Relaxed structures from a DFT study of a Ge dangling bond (backed by two Ge and one O) near the interface of Al2O3 on Ge(001)

They can include metastable forms and reference structures, such as a clean host or a free molecule. Learned potentials proposed many of the starting structures, and made any amorphous part.

A reaction's end (Al52Ge96H5O90, net moment 1 μB), relaxed in HSE06:
243
Lattice="11.3521 0 0 0 11.3521 0 0.9681 0.4424 29.8057" pbc="T T T"
O 8.534 8.745 0.08
Ge 5.009 10.564 0.445
Ge 2.056 1.962 0.531
Ge 4.386 4.238 0.487
Ge 7.465 1.428 0.679
Ge 10.6 4.884 0.747
Ge 1.077 6.554 0.812
Ge 7.469 7.455 0.818
Ge 9.878 9.712 0.864
Ge 3.347 0.321 1.903
Ge 5.97 2.942 1.918
Ge 0.308 3.046 1.937
Ge 3.076 5.75 1.962
Ge 5.843 8.801 1.989
Ge 8.846 5.864 2.104
Ge 0.239 8.483 2.076
Ge 8.778 0.077 2.179
Ge 1.754 10.129 3.227
Ge 4.472 7.262 3.34
Ge 10.286 1.562 3.392
Ge 7.337 4.416 3.371
Ge 4.635 1.603 3.507
Ge 1.764 4.321 3.477
Ge 7.344 10.015 3.543
Ge 10.188 7.239 3.626
Ge 0.363 0.141 4.785
Ge 8.8 2.983 4.785
Ge 5.935 5.86 4.787
Ge 3.085 8.692 4.769
Ge 5.986 0.139 4.914
Ge 3.165 2.954 4.914
Ge 0.315 5.757 4.879
Ge 8.774 8.659 4.979
Ge 1.701 7.253 6.247
Ge 4.521 10.061 6.249
Ge 1.734 1.528 6.294
Ge 7.419 1.573 6.28
Ge 4.563 4.435 6.266
Ge 10.215 4.367 6.262
Ge 7.344 7.209 6.31
Ge 10.256 10.114 6.261
Ge 8.841 0.162 7.699
Ge 0.28 2.958 7.68
Ge 5.979 2.998 7.678
Ge 3.131 5.841 7.673
Ge 8.805 5.791 7.682
Ge 0.277 8.653 7.678
Ge 5.935 8.661 7.69
Ge 3.143 11.462 7.702
Ge 4.564 1.554 9.107
Ge 10.239 1.566 9.135
Ge 1.702 4.403 9.092
Ge 7.407 4.382 9.107
Ge 4.533 7.247 9.107
Ge 10.209 7.224 9.115
Ge 1.704 10.058 9.09
Ge 7.387 10.078 9.097
Ge 6.009 0.167 10.544
Ge 3.089 2.942 10.511
Ge 8.805 2.97 10.542
Ge 5.986 5.829 10.472
Ge 11.646 5.816 10.545
Ge 3.093 8.642 10.508
Ge 8.784 8.645 10.535
Ge 11.675 11.489 10.508
Ge 4.552 4.397 11.825
Ge 4.511 10.08 11.871
Ge 10.229 10.106 11.894
Ge 1.686 1.527 12.007
Ge 7.436 1.568 12.018
Ge 10.252 4.348 11.959
Ge 7.354 7.21 11.963
Ge 1.688 7.273 11.985
Ge 5.931 3.049 13.307
Ge 3.162 5.784 13.267
Ge 8.827 5.772 13.341
Ge 5.87 8.666 13.299
Ge 11.622 8.759 13.382
Ge 3.141 11.437 13.386
Ge 8.955 11.522 13.411
Ge 11.547 2.863 13.464
Ge 7.356 10.1 14.583
Ge 4.649 1.497 14.717
Ge 1.788 4.307 14.659
Ge 10.18 7.29 14.728
Ge 7.445 4.317 14.784
Ge 4.475 7.209 14.751
Ge 1.656 10.159 14.919
Ge 10.128 1.618 15.154
Ge 11.751 5.858 15.918
Ge 6.446 0.492 15.966
Ge 6.255 6.061 15.994
Ge 8.539 8.596 16.03
Ge 3.108 2.784 16.103
Ge 2.804 8.377 16.155
Ge 7.927 2.46 16.369
Ge 0.58 0.437 16.561
O 7.406 7.295 16.658
O 1.54 7.077 16.808
O 1.773 1.9 17.078
O 6.382 3.134 17.379
O 3.622 9.152 17.45
O 9.088 9.51 17.378
H 5.944 11.502 17.355
O 3.583 3.537 17.64
H 9.058 5.374 17.721
O 5.789 5.844 17.721
H 8.573 4.819 17.816
O 8.698 2.292 18.045
O 11.716 10.991 18.07
O 6.487 9.175 18.232
Al 5.256 4.216 18.396
Al 6.603 7.361 18.539
Al 1.843 3.14 18.564
Al 1.013 6.767 18.578
Al 4.791 9.186 18.695
O 1.687 5.085 18.791
Al 7.047 2.386 18.972
O 11.412 3.054 18.963
Al 8.356 9.37 18.991
O 5.796 1.234 19.201
O 1.283 8.333 19.177
O 10.77 6.216 19.31
O 8.15 7.573 19.376
Al 11.706 9.78 19.373
Al 9.867 2.216 19.526
O 5.057 7.677 19.564
O 6.595 3.923 19.732
O 4.365 4.77 19.82
O 10.075 9.157 19.824
O 4.459 10.388 19.94
Al 11.203 4.577 20.002
O 7.726 10.648 20.063
O 2.491 3.005 20.218
Al 6.039 11.269 20.222
O 8.115 1.881 20.34
Al 2.706 4.917 20.319
Al 9.794 7.433 20.319
O 10.274 0.699 20.552
O 9.765 3.74 20.654
O 1.364 10.693 20.692
Al 5.619 4.42 21.132
O 2.95 6.567 21.069
Al 3.099 10.469 21.093
O 1.058 4.957 21.258
Al 4.521 7.488 21.253
Al 8.561 11.665 21.349
Al 11.628 0.438 21.649
Al 8.407 3.121 21.589
O 5.652 6.123 21.687
O 11.163 7.362 21.709
O 8.774 6.975 21.808
Al 2.727 2.387 21.869
Al 1.39 6.597 21.913
O 3.449 0.648 22.016
O 3.513 8.979 22.005
O 6.262 11.508 21.995
O 4.564 3.296 22.058
O 6.246 8.505 22.11
O 0.974 1.89 22.322
O 7.264 4.214 22.326
Al 7.072 6.973 22.277
O 8.821 1.678 22.563
O 8.504 10.339 22.676
Al 10.036 7.095 23.048
Al 4.905 0.588 23.061
Al 6.763 9.864 23.104
O 11.28 10.884 23.152
O 2.58 3.243 23.495
O 1.706 6.683 23.573
Al 4.301 3.449 23.806
Al 3.858 9.055 23.761
O 7.392 6.432 23.946
O 5.111 10.367 23.866
Al 0.902 2.686 24.046
Al 9.766 10.244 23.962
Al 7.111 4.578 24.087
O 10.38 5.779 24.226
O 10.009 8.45 24.168
O 4.829 1.818 24.309
Al 8.871 1.831 24.276
O 10.301 2.887 24.419
O 4.428 7.586 24.394
O 7.375 2.755 24.549
O 5.304 4.763 24.521
O 2.591 10.012 24.638
Al 1.05 10.906 24.559
Al 12.123 5.918 24.72
O 7.134 9.108 24.831
O 1.32 1.228 25.049
O 9.034 11.561 24.981
O 0.871 4.233 25.178
Al 9.935 4.388 25.382
Al 4.897 6.328 25.44
Al 7.635 7.457 25.367
O 11.218 10.059 25.577
O 8.157 4.698 25.656
Al 10.714 8.25 25.929
Al 5.177 1.458 26.051
O 12.021 6.982 26.13
O 6.581 11.72 26.166
Al 7.308 3.222 26.303
Al 6.416 9.967 26.261
O 9.04 7.63 26.399
Al 3.244 10.145 26.363
O 3.717 0.58 26.462
O 6.337 6.871 26.469
O 2.752 3.095 26.678
O 3.763 5.871 26.723
Al 8.398 11.663 26.71
Al 2.115 1.438 26.752
O 5.674 2.958 26.81
O 8.52 2.131 26.879
Al 0.901 3.833 26.953
O 10.444 4.047 27.04
O 2.755 8.508 26.968
O 4.875 9.603 26.951
O 1.688 10.971 27.221
Al 2.139 6.837 27.267
O 7.911 9.954 27.312
Al 11.259 10.564 27.428
O 11.927 2.161 27.48
Al 3.433 4.356 27.628
O 10.7 8.9 27.643
O 9.978 11.731 27.571
Al 10.132 2.265 27.753
O 1.755 5.093 27.862
Al 8.973 8.658 27.928
Al 6.388 6.823 28.278
Al 3.877 8.615 28.431
O 6.235 5.198 28.895
O 7.996 7.464 28.9
H 5.542 10.509 28.899
O 2.582 1.361 29.015
O 2.545 7.322 28.974
Al 2.128 11.038 28.987
O 5.244 7.793 29.063
H 10.984 5.036 29.183
O 11.767 10.776 29.294
O 9.579 2.589 29.41
O 3.943 3.776 29.378
O 3.291 9.922 29.448
O 7.294 0.747 29.703

A reaction's end (Al52Ge96H5O90, net moment 1 μB), relaxed in HSE06:
243
Lattice="11.3521 0 0 0 11.3521 0 0.9681 0.4424 29.8057" pbc="T T T"
O 8.53 8.738 0.079
Ge 5.017 10.557 0.433
Ge 2.061 1.958 0.52
Ge 4.389 4.23 0.48
Ge 7.463 1.419 0.674
Ge 10.602 4.872 0.735
Ge 1.076 6.54 0.809
Ge 7.469 7.444 0.824
Ge 9.878 9.703 0.864
Ge 3.352 0.311 1.887
Ge 5.97 2.931 1.909
Ge 0.312 3.034 1.924
Ge 3.08 5.739 1.952
Ge 5.845 8.795 1.983
Ge 8.853 5.85 2.095
Ge 0.242 8.469 2.065
Ge 8.776 0.066 2.17
Ge 1.762 10.111 3.206
Ge 4.477 7.248 3.325
Ge 10.292 1.546 3.371
Ge 7.344 4.399 3.356
Ge 4.638 1.59 3.495
Ge 1.772 4.305 3.465
Ge 7.349 10.001 3.536
Ge 10.195 7.225 3.617
Ge 3.093 8.677 4.75
Ge 0.37 0.122 4.751
Ge 8.814 2.968 4.761
Ge 5.944 5.846 4.764
Ge 5.992 0.127 4.902
Ge 3.171 2.939 4.904
Ge 0.327 5.742 4.864
Ge 8.781 8.643 4.969
Ge 10.227 4.347 6.24
Ge 4.58 4.421 6.246
Ge 1.718 7.235 6.23
Ge 4.53 10.04 6.23
Ge 10.272 10.099 6.24
Ge 1.735 1.497 6.263
Ge 7.44 1.558 6.258
Ge 7.351 7.188 6.29
Ge 0.295 2.932 7.645
Ge 6.007 2.987 7.649
Ge 8.857 0.144 7.681
Ge 3.151 5.824 7.657
Ge 8.821 5.775 7.655
Ge 0.295 8.638 7.655
Ge 5.948 8.643 7.667
Ge 3.151 11.444 7.67
Ge 1.727 4.361 9.05
Ge 4.589 1.533 9.051
Ge 10.256 1.552 9.113
Ge 7.433 4.369 9.089
Ge 4.553 7.233 9.095
Ge 10.229 7.203 9.083
Ge 1.728 10.034 9.07
Ge 7.402 10.055 9.074
Ge 3.153 2.929 10.459
Ge 8.821 2.952 10.527
Ge 6.016 5.816 10.457
Ge 11.682 5.788 10.485
Ge 3.115 8.624 10.502
Ge 8.811 8.628 10.505
Ge 0.352 11.478 10.474
Ge 6.016 11.504 10.502
Ge 4.591 4.383 11.811
Ge 1.778 1.498 11.932
Ge 10.292 4.336 11.918
Ge 1.709 7.22 11.944
Ge 4.539 10.071 11.865
Ge 10.263 10.088 11.856
Ge 7.419 1.558 11.985
Ge 7.385 7.201 11.95
Ge 3.214 5.774 13.236
Ge 11.698 2.879 13.344
Ge 5.945 3.03 13.313
Ge 8.889 5.776 13.319
Ge 5.906 8.665 13.296
Ge 11.664 8.74 13.312
Ge 8.948 11.503 13.334
Ge 3.165 11.412 13.394
Ge 1.857 4.316 14.64
Ge 7.412 10.088 14.586
Ge 4.647 1.498 14.748
Ge 4.506 7.203 14.745
Ge 10.231 7.315 14.684
Ge 7.467 4.351 14.758
Ge 10.493 1.363 14.906
Ge 1.651 10.108 14.898
H 9.616 2.452 15.599
Ge 11.804 5.887 15.827
Ge 6.462 0.463 15.963
Ge 6.294 6.091 16.005
Ge 8.603 8.589 16.041
Ge 2.804 8.345 16.141
Ge 3.156 2.848 16.161
Ge 7.703 2.567 16.463
Ge 0.785 0.414 16.641
O 7.486 7.279 16.678
O 1.525 7.059 16.828
H 11.082 5.199 17.003
O 1.848 1.998 17.188
O 6.275 3.167 17.426
O 9.105 9.516 17.398
H 5.985 11.483 17.364
O 3.6 9.12 17.454
O 3.604 3.675 17.665
O 5.811 5.888 17.737
O 8.639 2.38 18.043
O 11.709 11.029 18.137
O 6.47 9.181 18.222
Al 5.213 4.306 18.443
Al 1.831 3.214 18.611
Al 0.981 6.78 18.591
Al 6.606 7.388 18.567
Al 4.771 9.186 18.698
O 1.677 5.122 18.841
Al 7.004 2.428 19.039
O 11.389 3.104 19
Al 8.363 9.393 19.004
O 5.777 1.255 19.229
O 1.261 8.343 19.191
O 10.74 6.235 19.339
O 8.143 7.604 19.405
Al 11.698 9.794 19.411
Al 9.846 2.261 19.547
O 5.059 7.696 19.595
O 6.564 3.974 19.754
O 4.347 4.836 19.88
O 10.063 9.185 19.856
O 4.442 10.4 19.936
Al 11.18 4.614 20.054
O 7.717 10.674 20.063
Al 6.024 11.275 20.231
O 2.485 3.058 20.256
Al 9.78 7.459 20.346
O 8.106 1.918 20.358
Al 2.688 4.966 20.373
O 10.258 0.737 20.57
O 9.746 3.772 20.695
O 1.355 10.708 20.724
O 2.935 6.614 21.113
Al 3.094 10.494 21.108
Al 5.608 4.455 21.176
O 1.038 5.002 21.304
Al 4.518 7.519 21.284
Al 8.546 0.331 21.366
Al 8.401 3.14 21.633
Al 11.615 0.465 21.666
O 5.641 6.152 21.732
O 11.147 7.403 21.733
O 8.764 6.989 21.829
Al 2.726 2.411 21.893
Al 1.375 6.648 21.946
O 3.451 0.673 22.024
O 3.516 9.013 22.023
O 6.259 11.527 22.001
O 4.564 3.31 22.085
O 6.245 8.532 22.125
O 0.971 1.912 22.338
O 7.249 4.234 22.349
Al 7.065 6.999 22.304
O 8.801 1.689 22.588
O 8.499 10.357 22.689
Al 4.905 0.612 23.072
Al 10.022 7.114 23.07
Al 6.761 9.884 23.125
O 11.268 10.909 23.167
O 2.577 3.263 23.515
O 1.686 6.731 23.606
Al 4.297 3.464 23.834
Al 3.856 9.082 23.778
O 5.112 10.392 23.881
O 7.391 6.451 23.967
Al 9.761 10.262 23.982
Al 0.897 2.703 24.064
Al 7.104 4.599 24.112
O 10.369 5.794 24.241
O 9.993 8.467 24.188
O 4.826 1.833 24.327
Al 8.86 1.845 24.304
O 10.29 2.903 24.432
O 4.428 7.606 24.395
O 5.299 4.782 24.539
O 7.366 2.775 24.568
O 2.586 10.033 24.649
Al 1.044 10.926 24.573
Al 12.111 5.936 24.738
O 7.131 9.125 24.846
O 9.022 11.574 25
O 1.315 1.245 25.064
O 0.863 4.25 25.188
Al 9.926 4.403 25.398
Al 4.892 6.352 25.449
Al 7.633 7.477 25.386
O 11.208 10.076 25.585
O 8.149 4.715 25.678
Al 10.707 8.265 25.945
Al 5.171 1.469 26.069
O 12.007 6.991 26.152
O 6.576 11.734 26.188
Al 7.3 3.239 26.324
Al 6.413 9.98 26.279
O 9.037 7.642 26.417
Al 3.237 10.156 26.374
O 3.714 0.589 26.475
O 6.331 6.89 26.478
O 2.75 3.107 26.676
O 3.757 5.884 26.725
Al 8.391 11.676 26.733
Al 2.115 1.45 26.774
O 5.664 2.972 26.826
O 8.517 2.146 26.887
Al 0.899 3.845 26.962
O 2.751 8.516 26.969
O 4.87 9.609 26.956
O 10.442 4.06 27.052
O 1.682 10.978 27.224
Al 2.135 6.846 27.274
O 7.908 9.964 27.328
Al 11.254 10.579 27.437
O 11.924 2.175 27.491
Al 3.437 4.365 27.627
O 9.974 11.747 27.583
O 10.697 8.917 27.652
Al 10.13 2.279 27.764
O 1.758 5.101 27.869
Al 8.972 8.668 27.949
Al 6.385 6.829 28.285
Al 3.873 8.619 28.435
O 6.231 5.199 28.886
O 7.992 7.463 28.905
H 5.545 10.498 28.891
O 2.584 1.363 28.996
O 2.543 7.33 28.975
Al 2.124 11.041 28.991
O 5.239 7.797 29.069
H 10.98 5.025 29.173
O 11.765 10.785 29.3
O 9.577 2.6 29.418
O 3.946 3.773 29.37
O 3.29 9.929 29.449
O 7.3 0.74 29.68
